Relaxed structures: P63/mmc PtSn(10-10) on P63/mmc Ru(10-10)

1 cell of PtSn(10-10) on 2 of Ru(10-10), with [1-210] along [0001]; the film is strained by +3.4% and −1.2% in the plane and −1.4% along its normal. The learned potential PET-MAD placed the film on the substrate, for up to three pairs of terminations. DFT then relaxed up to 6 Å on each side of the interface, with the rest of the substrate held and the rest of the film rigid, and the same atoms of each slab alone.

The interface (8 Pt, 20 Ru and 8 Sn atoms), relaxed in r2SCAN+rVV10:
36
Lattice="0 4.2669 0 -5.3983 0 0 0 0 38.4" pbc="T T F"
Ru -5.397 3.196 7.233
Ru -2.698 3.196 7.233
Ru -4.047 1.063 7.894
Ru -1.348 1.063 7.894
Ru -4.05 3.199 9.418
Ru -1.35 3.199 9.418
Ru -2.699 1.065 10.188
Ru 0 1.065 10.188
Ru -2.7 3.2 11.772
Ru -0.001 3.2 11.772
Ru -4.049 1.066 12.536
Ru -1.35 1.066 12.513
Ru -4.05 3.199 14.132
Ru -1.351 3.199 14.098
Ru -2.685 1.065 14.867
Ru -0.016 1.065 14.867
Ru -2.65 3.199 16.383
Ru -0.051 3.199 16.383
Ru -4.05 1.065 17.099
Ru -1.35 1.066 17.21
Sn -4.05 3.197 18.788
Pt -2.677 1.064 19.709
Pt -0.024 1.064 19.709
Sn -1.351 3.197 20.812
Sn -4.05 1.062 22.09
Pt -2.697 3.196 23.212
Pt -0.005 3.196 23.212
Sn -1.351 1.062 24.32
Sn -4.05 3.195 25.584
Pt -2.702 1.058 26.694
Pt -0.001 1.062 26.696
Sn -1.351 3.195 27.807
Sn -4.046 1.056 29.084
Pt -5.382 3.189 30.143
Pt -2.716 3.187 30.145
Sn -1.347 1.057 31.131

The strained slab of P63/mmc PtSn(10-10) alone (8 Pt and 8 Sn atoms), relaxed in r2SCAN+rVV10:
16
Lattice="0 4.2669 0 -5.3983 0 0 0 0 25.6" pbc="T T F"
Sn -4.053 3.192 6.646
Pt -2.7 1.058 7.65
Pt -0.009 1.058 7.649
Sn -1.354 3.192 8.639
Sn -4.054 1.059 9.971
Pt -2.699 3.193 11.045
Pt -0.011 3.193 11.045
Sn -1.355 1.06 12.168
Sn -4.053 3.192 13.432
Pt -2.705 1.056 14.542
Pt -0.005 1.059 14.544
Sn -1.354 3.192 15.655
Sn -4.049 1.053 16.932
Pt -5.385 3.186 17.991
Pt -2.719 3.184 17.993
Sn -1.35 1.054 18.979
